Relaxed structures: amorphous SiO2/HfO2 with an oxide layer of 50% B and 50% Ga

Each slab has the added oxide between SiO2 below and HfO2 above. Learned potentials melted, quenched and relaxed it. DFT then relaxed only its middle, for up to 12 steps.

A slab (B4Ga4Hf24O108Si24), relaxed in r2SCAN:
164
Lattice="10.5 0 0 0 10.5 0 0 0 29" pbc="T T F"
O 6.974 1.133 5.331
O 4.211 0.313 5.511
O 9.504 0.503 5.521
O 8.792 3.213 5.521
O 1.548 0.157 5.555
Si 8.408 1.641 5.919
O 10.424 8.464 6.048
Si 5.689 0.572 6.181
Si 2.854 0.858 6.227
O 9.564 5.928 6.169
Si 0.152 10.073 6.214
O 3.076 2.492 6.302
O 7.142 5.053 6.447
Si 8.686 4.574 6.466
O 6.045 9.573 6.676
Si 9.586 7.378 6.946
O 8.088 7.968 7.045
O 4.683 4.481 7.064
O 5.433 1.809 7.218
Si 4.251 2.934 7.364
Si 5.97 5.375 7.511
O 8.391 1.663 7.554
O 5.741 6.997 7.59
Si 6.633 8.383 7.588
O 2.651 0.529 7.837
O 0.215 10.229 7.85
O 0.504 2.255 7.892
O 9.149 4.119 7.96
Si 9.465 2.589 8.356
Si 1.196 0.878 8.471
O 10.138 7.206 8.479
O 3.826 2.789 8.903
O 6.43 4.784 8.947
O 6.766 9.087 9.03
O 9.436 2.279 9.912
O 1.605 6.897 10.043
Si 0.05 7.247 10.013
O 1.25 0.759 10.084
O 6.857 2.424 10.157
Si 3.462 3.46 10.344
Si 6.355 3.966 10.325
O 2.528 4.778 10.281
Si 7.002 9.442 10.58
B 2.454 6.078 10.71
O 8.059 0.158 10.751
Si 8.204 1.744 10.791
O 4.866 3.97 10.94
O 10.168 8.6 10.883
O 9.557 6.326 10.964
O 5.589 9.935 11.157
O 2.807 2.371 11.338
O 7.578 8.185 11.425
Si 1.994 0.962 11.513
O 7.283 4.57 11.504
O 3.183 6.622 11.721
O 3.045 10.241 11.723
Si 9.091 7.695 11.788
O 8.551 2.347 12.264
Si 4.512 9.998 12.345
Si 7.587 3.553 12.739
O 1.059 1.002 12.847
O 6.223 2.769 13.101
O 4.571 8.52 13.054
Si 3.689 7.135 13.156
O 4.871 0.811 13.262
B 5.066 2.149 13.405
O 9.294 7.594 13.356
O 4.599 5.842 13.648
O 8.174 4.496 13.9
O 4.108 3.011 13.97
O 2.525 7.447 14.227
Si 1.001 0.714 14.482
Si 4.568 4.521 14.562
O 0.267 9.824 14.835
Ga 9.782 8.292 14.905
O 2.538 0.738 15.072
O 0.421 2.11 15.256
O 5.985 4.37 15.312
Si 7.49 4.95 15.291
O 7.738 1.959 15.543
O 3.439 4.541 15.713
O 7.399 6.514 15.734
O 8.219 9.003 15.811
Ga 2.858 7.596 15.993
O 5.048 9.813 15.973
Hf 2.819 2.562 16.112
Ga 9.328 2.593 16.171
O 10.165 6.856 16.16
O 8.527 4.447 16.443
O 4.594 6.976 16.381
Hf 6.21 8.211 16.424
O 4.628 1.826 16.551
Hf 6.472 1.033 16.724
O 1.904 6.214 16.795
Ga 3.483 10.471 16.924
B 0.599 6.287 17.023
B 8.825 9.481 16.986
O 8.971 0.314 17.173
O 2.651 8.856 17.302
O 2.223 1.329 17.537
Hf 3.974 5.377 17.712
Hf 8.502 6.261 17.676
O 6.608 9.745 17.842
O 10.015 2.849 17.931
O 9.299 8.516 17.852
O 2.995 3.605 18.032
O 6.835 7.311 18.13
O 0.029 5.751 18.202
O 7.091 2.012 18.316
O 5.703 4.713 18.35
O 3.757 0.05 18.979
Hf 9.307 1.153 18.994
O 3.414 6.685 18.953
O 8.321 4.943 19.199
O 0.418 0.087 19.285
Hf 3.02 2.011 19.317
Hf 6.636 3.518 19.549
Hf 3.191 8.589 19.463
Hf 10.157 4.057 19.566
Hf 6.872 8.807 19.63
Hf 10.137 8.868 19.747
O 8.356 10.212 19.92
O 4.878 2.581 20.095
O 1.254 2.712 20.101
O 1.367 7.969 20.132
O 8.657 2.698 20.201
O 8.472 7.649 20.161
O 5.032 8.223 20.169
O 3.164 3.88 21.791
O 6.676 3.878 21.793
O 10.172 3.88 21.794
O 3.168 9.128 21.785
O 6.676 9.128 21.787
O 10.171 9.129 21.786
O 3.167 1.351 21.985
O 6.672 1.35 21.983
O 10.169 1.352 21.988
O 3.17 6.6 21.986
O 6.668 6.599 21.982
O 10.168 6.599 21.986
Hf 1.418 2.467 22.277
Hf 4.919 2.465 22.27
Hf 8.421 2.469 22.275
Hf 1.418 7.714 22.268
Hf 4.92 7.715 22.27
Hf 8.419 7.716 22.268
Hf 3.168 5.128 23.377
Hf 6.669 5.131 23.376
Hf 10.168 5.129 23.379
Hf 3.168 10.376 23.372
Hf 6.671 10.38 23.372
Hf 10.169 10.376 23.373
O 4.916 3.834 23.741
O 1.421 9.079 23.742
O 4.92 9.083 23.741
O 8.422 9.083 23.744
O 1.418 1.022 23.803
O 4.92 1.024 23.795
O 8.418 1.026 23.802
O 1.421 3.833 23.753
O 8.424 3.834 23.752
O 1.417 6.276 23.8
O 4.92 6.276 23.803
O 8.415 6.277 23.8

A slab (B4Ga4Hf24O108Si24), relaxed in r2SCAN:
164
Lattice="10.5 0 0 0 10.5 0 0 0 28" pbc="T T F"
O 3.003 5.303 5.025
O 2.218 7.992 5.059
O 0.328 6.162 5.258
O 0.389 10.054 5.295
O 3.007 0.001 5.588
O 3.948 2.685 5.579
Si 1.937 6.441 5.563
O 8.006 0.011 5.716
O 5.602 4.932 5.805
O 9.13 8.247 5.784
Si 1.809 9.397 5.821
Si 4.059 4.326 5.871
O 8.254 5.712 6.023
Si 9.542 6.713 6.136
Si 9.46 9.825 6.079
Si 3.913 1.186 6.298
O 5.473 0.71 6.454
Si 6.841 5.403 6.803
Si 6.946 0.243 6.96
O 2.064 6.485 7.188
O 3.537 4.511 7.352
O 1.465 8.93 7.383
O 6.519 6.773 7.626
O 9.767 10.467 7.569
O 3.166 1.264 7.743
O 10.076 6.903 7.663
O 6.835 9.361 7.83
O 7.665 1.368 7.911
O 7.048 4.171 7.858
Si 1.074 7.456 8.024
Si 9.141 1.09 8.585
Si 6.793 7.977 8.685
O 10.055 2.446 8.821
Si 3.305 4.017 8.831
O 4.762 2.857 8.97
O 1.949 3.212 9.019
Si 3.932 1.281 9.202
Si 6.399 3.649 9.248
O 4.756 10.43 9.43
O 1.219 7.399 9.579
O 5.416 7.986 9.564
O 8.003 7.709 9.688
O 8.889 0.277 9.92
Si 0.531 3.341 9.862
O 0.309 4.968 9.954
O 3.448 5.106 9.972
O 7.368 2.756 10.143
O 5.896 4.836 10.188
Si 4.645 9.11 10.43
O 3.27 1.568 10.629
Si 0.682 6.365 10.717
O 3.131 8.733 10.838
Si 4.571 4.931 11.172
O 9.879 7.051 11.329
Si 8.435 7.685 11.261
O 0.617 2.905 11.406
Si 9.024 0.119 11.509
O 5.737 1.64 11.745
Si 7.155 2.43 11.776
O 1.86 6.538 11.82
O 5.457 9.218 11.844
O 0.08 0.079 11.856
O 8.35 9.176 11.859
Si 4.16 1.972 11.979
O 4.172 3.589 11.968
O 4.715 6.151 12.122
O 8.259 1.352 12.189
O 7.498 6.73 12.208
Si 2.448 8.024 12.195
Ga 5.786 7.464 12.614
O 7.184 3.746 12.664
O 1.274 8.879 12.846
O 9.943 4.769 12.88
Si 0.458 3.498 12.986
B 0.351 9.862 13.013
O 3.713 0.978 13.144
O 3.589 8.072 13.317
Ga 8.229 5.079 13.355
O 1.974 3.931 13.486
O 10.403 2.321 13.898
Hf 4.496 9.771 13.886
O 10.132 10.065 14.123
O 6.007 8.28 14.222
B 2.346 4.425 14.734
O 7.634 5.795 14.916
O 7.637 1.179 15
Ga 9.218 2.107 15.215
O 3.655 4.618 15.178
O 5.545 0.146 15.398
Ga 7.107 7.475 15.402
O 1.329 4.721 15.594
O 3.414 9.565 15.56
O 1.197 8.665 15.71
B 6.626 0.913 15.796
O 8.726 3.701 15.873
O 8.404 8.475 16.084
Hf 9.97 9.616 16.101
B 2.293 9.139 16.257
O 9.825 1.112 16.714
Hf 4.381 5.235 16.936
O 6.169 6.657 16.863
O 3 1.499 16.965
O 6.335 1.245 17.119
Hf 7.934 4.952 17.078
O 2.821 6.612 17.079
Hf 4.371 0.138 17.232
O 9.725 6.028 17.316
O 5.968 4.055 17.522
Hf 1.12 5.238 17.451
O 2.509 9.394 17.617
O 3.076 4.215 18.029
O 10.425 9.103 17.983
O 0.667 3.464 18.276
O 4.794 8.965 18.401
O 8.282 3.477 18.477
Hf 9.756 1.974 18.586
Hf 2.533 2.365 18.631
Hf 6.521 2.438 18.723
Hf 9.515 7.608 18.701
Hf 2.955 7.734 18.703
Hf 6.325 7.655 18.729
O 7.878 8.755 18.836
O 4.509 1.37 19.068
O 7.825 6.175 19.087
O 4.515 6.41 19.112
O 1.116 6.604 19.113
O 1.006 1.112 19.212
O 7.996 1.114 19.221
O 2.747 2.294 20.812
O 6.244 2.294 20.809
O 9.745 2.296 20.809
O 2.747 7.541 20.796
O 6.251 7.545 20.795
O 9.754 7.542 20.793
O 2.75 5.012 20.995
O 6.249 5.015 20.988
O 9.749 5.014 20.993
O 2.748 10.266 21
O 6.247 10.268 21.004
O 9.75 10.268 20.997
Hf 0.999 0.883 21.291
Hf 4.498 0.883 21.296
Hf 7.999 0.883 21.293
Hf 1 6.129 21.276
Hf 4.499 6.131 21.274
Hf 7.999 6.132 21.274
Hf 2.749 3.547 22.394
Hf 9.747 3.548 22.392
Hf 6.248 3.55 22.389
Hf 2.748 8.79 22.384
Hf 6.249 8.792 22.385
Hf 9.751 8.791 22.381
O 4.502 7.498 22.747
O 8.001 7.499 22.747
O 0.994 2.249 22.766
O 4.5 2.252 22.769
O 7.996 2.254 22.765
O 0.999 4.692 22.809
O 4.5 4.696 22.81
O 7.996 4.698 22.808
O 0.998 7.493 22.752
O 0.999 9.935 22.813
O 4.495 9.939 22.819
O 8.002 9.94 22.814

A slab (B4Ga4Hf24O108Si24), relaxed in r2SCAN:
164
Lattice="10.5 0 0 0 10.5 0 0 0 28" pbc="T T F"
O 5.545 3.432 5.027
O 0.218 3.483 5.023
O 7.656 1.917 5.096
O 2.867 2.865 5.061
O 0.972 0.906 5.159
O 0.403 8.743 5.216
O 8.999 10.304 5.216
O 10.279 6.094 5.333
O 8.203 4.44 5.432
Si 1.363 2.436 5.55
Si 7.058 3.302 5.644
O 2.228 7.192 5.746
Si 0.024 10.211 5.737
Si 9.795 4.607 5.783
Si 4.264 2.882 5.907
Si 7.805 0.562 5.961
Si 0.621 7.326 5.956
O 6.435 10.212 5.957
O 4.045 9.175 6.206
O 4.459 1.349 6.436
Si 5.028 10.358 6.739
Si 3.308 7.849 6.755
O 4.31 6.599 7.044
O 1.403 2.57 7.171
O 6.815 3.069 7.215
O 4.238 3.925 7.164
O 10.083 4.404 7.395
O 0.079 10.281 7.375
O 8.265 0.832 7.506
O 0.199 7.421 7.541
O 2.075 5.135 7.576
Si 3.682 5.298 7.798
Si 1.043 3.939 7.971
O 2.537 8.238 8.143
O 5.268 10.115 8.318
Si 9.358 0.05 8.427
Si 6.862 3.389 8.762
O 7.337 4.95 8.751
Si 1.115 7.92 8.853
O 8.405 9.329 8.976
O 3.158 0.822 9.289
O 4.061 5.873 9.3
O 5.435 2.954 9.443
O 1.665 3.305 9.439
O 6.177 7.728 9.391
Si 4.342 10.197 9.646
O 9.883 0.825 9.725
O 0.794 9.256 9.717
O 7.921 2.669 9.767
O 8.528 6.999 9.833
Si 8.323 5.432 9.943
Si 7.607 8.307 9.935
O 1.224 6.761 10.002
Si 4.779 7.192 10.045
Si 2.422 2.029 10.142
O 9.89 5.004 10.129
O 4.006 8.687 10.202
Si 0.392 0.005 10.719
O 5.232 0.518 10.739
Si 5.228 2.132 10.84
O 1.449 1.203 11.104
Si 0.21 6.083 11.093
O 3.637 2.553 11.251
O 7.648 4.769 11.271
Si 7.83 3.133 11.354
O 5.021 6.51 11.473
O 7.507 8.808 11.468
O 6.38 2.56 11.88
O 9.929 7.097 12.043
O 9.151 2.652 12.095
O 10.46 9.98 12.122
O 0.902 5.016 12.177
B 7.506 8.467 12.815
Ga 10.421 3.51 13.01
Ga 10.416 8.52 13.169
Hf 5.5 6.088 13.297
Ga 3.409 2.737 13.376
O 3.962 4.522 13.417
O 1.62 7.521 13.432
O 6.529 7.741 13.388
O 8.528 8.897 13.646
O 1.617 3.189 13.739
Hf 2.23 5.512 13.743
O 6.955 4.821 13.761
B 2.806 8.087 13.947
O 4.41 1.478 14.055
O 3.751 7.037 14.079
O 2.862 9.356 14.315
O 9.465 3.806 14.6
O 7.211 2.377 14.789
Si 7.76 3.898 14.834
O 0.153 9.398 14.921
Ga 5.78 1.369 15.254
O 1.637 5.145 15.491
Hf 8.672 9.708 15.592
O 6.595 10.122 15.696
Hf 1.786 10.111 15.88
O 1.508 1.523 15.952
Hf 0.805 3.446 16.136
O 7.45 4.68 16.218
O 9.303 0.767 16.652
O 3.508 9.009 16.814
O 4.867 1.194 16.919
O 8.863 8.34 16.911
O 9.861 4.557 17.194
Hf 5.458 9.629 17.375
O 7.271 2.448 17.558
O 5.796 7.694 17.748
O 1.101 9.316 17.713
O 1.652 3.738 17.879
Hf 7.929 4.435 18.079
Hf 8.651 1.225 18.417
B 5.251 6.674 18.432
O 5.916 5.45 18.548
Hf 9.988 8.224 18.522
O 6.755 0.165 18.6
O 1.231 6.912 18.618
Hf 2.765 8.449 18.556
Hf 5.613 1.886 18.675
Hf 0.508 5.029 18.778
O 4.005 6.783 19.042
O 9.268 3.114 19.149
O 9.171 6.351 19.085
O 4 9.968 19.118
O 4.354 3.488 19.19
O 9.283 9.976 19.214
O 6.637 3.496 19.524
B 5.502 4.354 19.477
O 0.047 1.377 20.813
O 5.296 1.376 20.811
O 0.049 4.878 20.814
O 5.299 4.878 20.813
O 0.048 8.376 20.813
O 5.298 8.376 20.814
O 2.769 1.375 21.008
O 8.02 1.374 21.007
O 2.769 4.873 21.008
O 8.02 4.873 21.009
O 2.77 8.372 21.009
O 8.019 8.374 21.008
Hf 3.883 3.123 21.296
Hf 9.135 3.123 21.297
Hf 3.884 6.623 21.298
Hf 9.134 6.625 21.297
Hf 3.883 10.124 21.296
Hf 9.133 10.124 21.295
Hf 1.297 1.372 22.397
Hf 6.547 1.372 22.397
Hf 1.298 4.872 22.399
Hf 6.548 4.872 22.398
Hf 1.298 8.371 22.398
Hf 6.548 8.372 22.397
O 0.001 3.126 22.771
O 2.444 3.122 22.822
O 5.252 3.126 22.768
O 7.694 3.122 22.821
O 0.001 6.628 22.773
O 2.442 6.62 22.821
O 5.251 6.626 22.772
O 7.692 6.622 22.82
O 0.002 10.126 22.77
O 2.443 10.122 22.819
O 5.251 10.127 22.769
O 7.693 10.122 22.819

A slab (B4Ga4Hf24O108Si24), relaxed in r2SCAN:
164
Lattice="10.5 0 0 0 10.5 0 0 0 29" pbc="T T F"
O 1.528 5.65 5.43
O 10.086 7.745 5.529
O 2.357 2.89 5.631
O 7.409 8.107 5.617
O 4.692 8.739 5.571
O 2.846 0.21 5.678
O 0.362 1.265 5.705
O 2.122 8.178 6.05
O 3.949 4.829 6.055
Si 0.961 7.053 6.111
O 8.904 10.155 6.099
Si 1.901 1.433 6.193
Si 2.369 4.428 6.184
O 8.444 2.309 6.33
O 6.804 4.389 6.343
Si 8.849 8.543 6.25
Si 3.306 9.261 6.277
Si 5.981 8.136 6.381
Si 9.491 1.085 6.55
Si 5.364 5.053 6.824
O 5.612 6.641 6.864
Si 8.04 3.655 7.154
O 9.398 4.539 7.406
O 1.598 4.3 7.64
O 0.579 6.617 7.628
O 6.166 9.104 7.689
O 1.927 1.31 7.826
O 8.875 8.168 7.824
O 3.611 9.394 7.877
O 9.86 1.13 8.138
Si 0.256 5.11 8.144
O 5.057 4.369 8.255
O 7.438 3.297 8.631
Si 4.966 9.235 8.768
Si 0.757 1.27 8.942
O 5.087 0.276 9.384
Si 6.114 3.898 9.357
Si 8.857 7.957 9.446
O 0.277 5.107 9.739
O 1.066 0.029 9.937
O 0.707 2.548 9.908
O 8.411 6.446 9.918
O 3.243 2.081 10.07
O 6.149 5.293 10.147
O 10.3 8.184 10.146
O 5.233 8.384 10.134
O 7.792 8.967 10.154
O 5.696 2.704 10.311
Si 4.691 1.462 10.382
Si 1.967 2.506 10.942
Si 7.343 5.878 11.024
Si 6.544 8.625 11.149
Si 0.94 5.133 11.213
B 1.404 0.033 11.267
O 1.546 6.628 11.411
O 2.104 4.012 11.485
Si 0.641 7.974 11.512
O 4.704 1.057 11.945
O 1.67 1.219 11.934
O 7.72 4.574 11.905
O 6.828 7.178 11.861
O 1.49 9.316 11.882
O 10.261 4.74 12.236
O 6.464 9.778 12.285
O 7.175 1.886 12.675
O 10.161 7.692 12.77
Si 6 0.74 12.871
Si 7.576 3.428 13.046
B 10.173 4.19 13.494
O 9.014 3.473 13.812
O 6.361 3.931 13.995
Si 9.909 7.949 14.332
O 5.459 0.765 14.399
O 0.68 4.331 14.369
O 8.347 8.308 14.513
O 4.467 5.595 14.747
O 2.745 7.221 14.922
O 0.387 9.047 14.995
Si 5.676 4.648 15.237
B 3.267 6.028 15.252
O 9.919 6.604 15.346
Ga 1.916 8.557 15.789
Ga 0.625 5.253 15.934
Hf 4.265 0.995 15.976
O 2.561 5.184 16.107
O 6.765 5.534 16.083
Hf 7.844 7.281 16.089
O 3.095 9.911 16.225
O 3.011 2.349 16.437
O 5.28 3.579 16.408
O 6.48 8.626 16.426
O 9.853 1.156 16.54
B 9.923 2.388 16.515
O 9.982 3.669 16.711
Hf 3.355 3.935 17.618
O 8.757 8.048 17.687
O 1.39 8.35 17.655
O 4.892 0.524 17.844
O 0.664 5.674 17.825
O 4.632 5.657 17.979
Hf 6.397 4.517 18.132
Hf 6.379 9.498 18.137
O 8.191 0.018 18.222
O 1.233 0.329 18.216
O 8.274 5.493 18.156
O 4.585 8.474 18.242
Hf 10.051 9.631 18.248
O 7.386 2.859 18.427
Hf 2.964 9.663 18.405
Ga 9.883 4.493 18.537
O 1.935 3.309 18.806
O 4.777 3.235 18.972
O 9.878 2.862 19.412
Hf 8.225 1.542 19.538
Hf 1.258 6.912 19.451
Hf 4.612 6.926 19.539
Hf 8.365 7.015 19.537
Hf 1.135 1.763 19.596
O 6.669 8.123 19.567
Ga 4.796 1.578 19.68
O 10.106 8.234 19.722
O 2.755 8.28 19.842
O 3.109 0.666 19.931
O 9.967 0.389 20.009
O 6.373 0.588 20.013
O 6.401 5.608 19.962
O 2.909 5.748 19.991
O 10.011 5.669 20.082
O 1.211 1.621 21.67
O 4.712 1.62 21.672
O 8.214 1.622 21.672
O 1.214 6.869 21.67
O 4.712 6.87 21.667
O 8.212 6.872 21.669
O 1.216 4.344 21.866
O 4.714 4.343 21.867
O 8.214 4.345 21.865
O 1.218 9.595 21.868
O 4.715 9.593 21.867
O 8.214 9.595 21.866
Hf 2.967 0.208 22.157
Hf 6.465 0.209 22.157
Hf 9.966 0.208 22.154
Hf 2.965 5.458 22.154
Hf 6.464 5.459 22.153
Hf 9.965 5.458 22.152
Hf 1.215 2.872 23.255
Hf 4.715 2.873 23.256
Hf 8.215 2.873 23.255
Hf 1.216 8.122 23.254
Hf 4.714 8.121 23.254
Hf 8.213 8.123 23.254
O 2.962 1.58 23.627
O 6.464 1.58 23.627
O 9.965 1.576 23.627
O 2.967 6.83 23.624
O 6.463 6.829 23.624
O 9.963 6.827 23.624
O 2.965 4.021 23.684
O 6.465 4.02 23.681
O 9.965 4.018 23.677
O 2.965 9.27 23.686
O 6.464 9.27 23.682
O 9.965 9.266 23.677

A slab (B4Ga4Hf24O108Si24), relaxed in r2SCAN:
164
Lattice="10.5 0 0 0 10.5 0 0 0 29" pbc="T T F"
O 2.196 9.582 5.407
O 3.457 1.497 5.547
O 4.907 9.695 5.566
O 2.229 6.995 5.692
O 3.56 4.339 5.79
O 10.252 8.343 5.923
Si 3.481 10.419 5.978
Si 1.383 8.343 6.126
O 7.583 8.795 6.178
Si 3.714 2.834 6.477
Si 2.72 5.62 6.456
Si 6.082 9.27 6.643
O 10.402 2.577 6.687
O 9.355 0.16 6.763
O 1.267 4.969 6.777
Si 9.071 9.065 6.834
O 5.261 2.635 6.997
O 6.335 0.138 7.458
Si 9.438 1.567 7.543
Si 0.986 3.529 7.451
O 5.471 8.047 7.506
O 2.467 2.821 7.574
O 3.37 10.364 7.618
O 7.912 2.169 7.696
O 3.667 6.087 7.703
O 1.453 8.596 7.732
Si 6.341 1.71 7.813
O 9.073 8.654 8.422
Si 4.519 7.212 8.515
Si 2.511 9.425 8.636
O 0.241 3.894 8.825
O 10.253 1.353 8.937
O 9.43 6.233 9.163
O 3.45 8.221 9.226
O 5.84 1.727 9.348
Si 8.999 7.707 9.68
O 1.698 10.259 9.717
O 5.216 6.558 9.809
Si 9.914 4.812 9.857
Si 0.746 0.997 10.187
O 7.525 7.944 10.188
O 8.609 3.899 10.28
O 4.638 3.782 10.485
Si 5.427 2.412 10.739
O 1.857 2.03 10.875
O 10.031 8.125 10.853
O 0.382 5.042 11.133
Ga 6.059 7.748 11.07
Ga 4.515 5.391 11.162
B 7.845 3.699 11.402
O 10.301 0.621 11.47
O 6.834 2.775 11.499
O 4.394 1.429 11.564
O 2.894 5.923 11.642
Si 2.845 1.465 12.098
O 6.059 6.149 12.098
O 5.217 8.937 12.067
Si 1.433 5.608 12.232
Si 9.956 7.799 12.435
O 2.102 0.032 12.508
O 8.094 4.506 12.486
Si 0.484 0.069 12.847
O 0.755 6.954 12.833
O 8.518 7.099 12.772
Si 7.444 5.881 12.994
O 10.188 9.194 13.233
O 2.835 2.295 13.498
O 1.525 4.679 13.557
Ga 5.243 8.787 13.802
O 0.311 0.847 14.256
O 6.886 5.845 14.469
B 2.045 5.046 14.749
B 2.675 1.941 14.837
O 6.687 8.723 14.817
O 3.919 8.666 14.934
O 3.412 5.177 14.954
O 3.191 0.689 15.202
O 8.049 0.412 15.319
O 8.13 3.133 15.47
O 9.443 5.649 15.658
O 2.142 2.742 15.775
O 1.331 5.527 15.823
Si 3.123 9.725 15.817
O 1.586 9.133 15.864
Si 7.633 9.4 15.866
Hf 10.457 10.31 15.893
Si 7.482 1.801 16.045
O 9.115 8.712 15.962
Hf 7.596 4.999 16.076
O 5.892 1.931 16.199
B 0.094 5.898 16.245
Si 3.946 5.398 16.468
O 5.479 4.893 16.574
O 0.408 1.111 17.323
O 3.506 6.728 17.307
O 3.44 9.577 17.444
O 7.573 6.511 17.518
O 0.158 6.64 17.471
O 7.282 9.373 17.478
O 8.024 1.44 17.557
O 3.415 4.275 17.619
Hf 1.815 2.698 17.845
Hf 5.248 2.973 17.83
O 3.649 1.75 17.873
O 10.48 3.764 17.926
O 7.324 3.906 17.963
Hf 1.958 8.075 18
O 0.164 9.134 17.973
Hf 8.914 7.944 18.091
Ga 8.894 2.834 18.512
Hf 7.206 0.145 19.229
Hf 3.829 0.222 19.232
O 5.703 1.465 19.156
Hf 0.219 0.211 19.319
Hf 0.202 5.304 19.325
Hf 7.115 5.517 19.31
O 1.837 1.354 19.448
Hf 3.744 5.585 19.368
O 1.91 6.639 19.406
O 5.43 6.577 19.45
O 9.033 6.6 19.567
O 9.087 1.35 19.672
O 1.927 4.079 19.692
O 5.301 4.084 19.654
O 2.119 9.295 19.654
O 8.806 9.273 19.686
O 5.457 9.541 19.729
O 8.944 4.139 19.863
O 0.198 5.241 21.404
O 3.697 5.239 21.406
O 7.199 5.241 21.405
O 0.198 10.489 21.386
O 3.694 10.488 21.386
O 7.197 10.489 21.388
O 0.199 2.718 21.595
O 3.702 2.715 21.595
O 7.201 2.717 21.596
O 0.198 7.962 21.587
O 3.699 7.963 21.589
O 7.199 7.962 21.588
Hf 1.951 3.832 21.891
Hf 5.45 3.832 21.892
Hf 8.95 3.833 21.891
Hf 1.949 9.08 21.871
Hf 5.449 9.08 21.871
Hf 8.949 9.078 21.871
Hf 0.2 1.243 22.974
Hf 3.7 1.241 22.974
Hf 7.201 1.243 22.975
Hf 0.199 6.499 22.984
Hf 3.699 6.5 22.985
Hf 7.198 6.499 22.985
O 1.95 10.454 23.339
O 5.448 10.454 23.338
O 8.952 10.452 23.339
O 1.95 2.393 23.41
O 5.452 2.392 23.413
O 8.95 2.392 23.413
O 1.947 5.207 23.36
O 5.449 5.208 23.359
O 8.947 5.207 23.36
O 1.948 7.649 23.404
O 5.449 7.65 23.406
O 8.948 7.649 23.406

A slab (B4Ga4Hf24O108Si24), relaxed in r2SCAN:
164
Lattice="10.5 0 0 0 10.5 0 0 0 29" pbc="T T F"
O 2.8 1.732 5.35
O 3.78 4.45 5.443
O 2.109 9.531 5.583
O 5.702 6.305 5.698
O 2.849 6.98 5.775
Si 3.501 2.99 6.132
Si 4.111 5.93 6.094
O 8.087 7.658 6.169
Si 2.239 0.499 6.281
Si 1.842 8.138 6.424
O 0.204 7.961 6.481
O 4.866 2.257 6.622
O 8.111 5.045 6.571
Si 7.133 6.383 6.57
O 0.777 1.049 6.708
O 9.102 10.183 6.686
Si 9.228 8.556 6.938
O 8.94 2.442 6.995
Si 9.775 1.052 7.295
O 2.535 3.349 7.397
O 3.264 0.193 7.562
Si 8.142 3.76 7.596
O 4.159 5.885 7.718
O 6.579 3.515 7.874
O 2.259 8.384 7.993
Si 5.511 2.351 8.097
O 6.653 6.576 8.113
O 4.837 8.443 8.127
O 8.918 8.432 8.529
Si 3.508 9.333 8.456
Si 5.133 6.892 8.561
O 6.283 1.079 8.742
O 9.939 0.973 8.915
Si 2.794 3.078 8.966
O 8.663 4.085 9.107
O 4.367 2.756 9.166
O 1.902 1.849 9.531
O 2.424 4.523 9.634
Si 0.338 1.789 10.042
O 9.843 6.315 10.039
Si 9.002 7.738 10.041
O 4.982 6.652 10.121
O 3.523 9.306 10.102
O 0.072 3.355 10.338
Si 6.633 0.981 10.353
Si 7.755 3.865 10.522
O 2.516 7.079 10.635
B 2.348 8.385 10.553
O 7.512 2.281 10.723
O 6.292 4.52 10.655
O 7.489 7.6 10.662
O 1.321 9.167 10.659
Si 10.171 4.881 10.87
O 7.402 10.183 10.87
O 5.145 0.901 11.017
Si 2.428 5.458 10.955
O 9.541 8.78 11.184
O 0.103 0.846 11.318
Si 5.277 5.591 11.314
Si 4.366 10.086 11.5
O 8.755 4.546 11.607
O 3.782 5.049 11.733
O 1.013 5.265 11.714
Si 7.044 8.797 11.715
Si 0.214 9.764 11.715
O 5.394 8.9 11.826
O 3.149 10.361 12.395
O 5.831 6.181 12.693
O 7.594 8.607 13.194
O 0.664 9.718 13.233
Ga 1.96 0.532 13.643
O 1.483 2.255 13.812
Hf 5.221 6.464 14.538
O 9.524 1.211 14.912
Ga 7.114 8.855 14.936
O 3.08 0.349 15.049
O 3.348 6.271 14.971
O 5.173 8.438 14.967
Ga 0.358 2.424 15.181
O 6.947 0.165 15.263
O 10.163 4.082 15.419
O 5.184 4.642 15.649
O 6.997 6.893 15.654
Si 8.451 0.443 15.795
O 9.961 6.689 16.008
O 8.886 9.33 15.992
Hf 3.68 9.407 16.039
O 1.939 8.537 16.304
B 6.075 4.071 16.531
Si 10.272 5.205 16.527
Hf 3.215 5.149 16.597
Hf 0.085 8.396 16.81
O 6.07 2.799 16.886
B 7.184 6.389 16.897
O 1.011 2.08 17.051
O 8.387 1.314 17.207
O 6.943 5.013 17.176
O 1.302 5.253 17.232
O 4.368 10.32 17.624
O 4.208 6.167 17.848
O 9.453 4.903 17.92
O 7.575 7.073 17.992
O 0.166 10.182 18.103
O 3.429 3.691 18.18
Hf 9.964 1.78 18.37
Hf 6.633 1.847 18.574
Ga 2.173 2.431 18.574
O 0.375 7.506 18.632
O 7.5 10.151 18.97
O 8.286 2.884 19.153
O 0.635 3.304 19.285
Hf 7.7 4.818 19.311
O 5.917 3.717 19.384
Hf 0.523 5.386 19.372
Hf 4.317 5.052 19.534
Hf 4.054 10.088 19.567
Hf 7.169 8.056 19.701
O 2.416 1.081 19.814
O 2.538 8.82 19.805
Hf 0.675 9.198 19.768
B 8.568 10.129 19.785
O 5.431 8.701 19.853
O 5.512 1.077 20.011
O 2.394 5.782 20.023
O 6.089 6.171 20.029
O 9.389 0.725 20.069
O 9.195 5.997 20.143
O 9.065 8.868 20.115
O 0.563 4.914 21.703
O 4.064 4.913 21.699
O 7.564 4.912 21.701
O 0.563 10.163 21.699
O 4.064 10.161 21.7
O 7.563 10.162 21.701
O 0.564 2.19 21.897
O 4.064 2.189 21.896
O 7.565 2.189 21.898
O 0.565 7.441 21.894
O 4.064 7.439 21.898
O 7.565 7.439 21.897
Hf 2.313 1.077 22.182
Hf 5.814 1.076 22.184
Hf 9.313 1.078 22.184
Hf 2.313 6.327 22.185
Hf 5.814 6.327 22.185
Hf 9.315 6.326 22.185
Hf 0.564 3.663 23.285
Hf 4.064 3.662 23.283
Hf 7.564 3.664 23.285
Hf 0.565 8.912 23.283
Hf 4.065 8.913 23.285
Hf 7.566 8.911 23.284
O 2.313 2.516 23.708
O 5.814 2.517 23.709
O 9.315 2.518 23.71
O 2.317 4.957 23.657
O 5.81 4.957 23.658
O 9.311 4.959 23.659
O 2.313 7.766 23.709
O 5.815 7.766 23.709
O 9.317 7.766 23.71
O 2.312 10.207 23.655
O 5.814 10.207 23.658
O 9.313 10.207 23.657
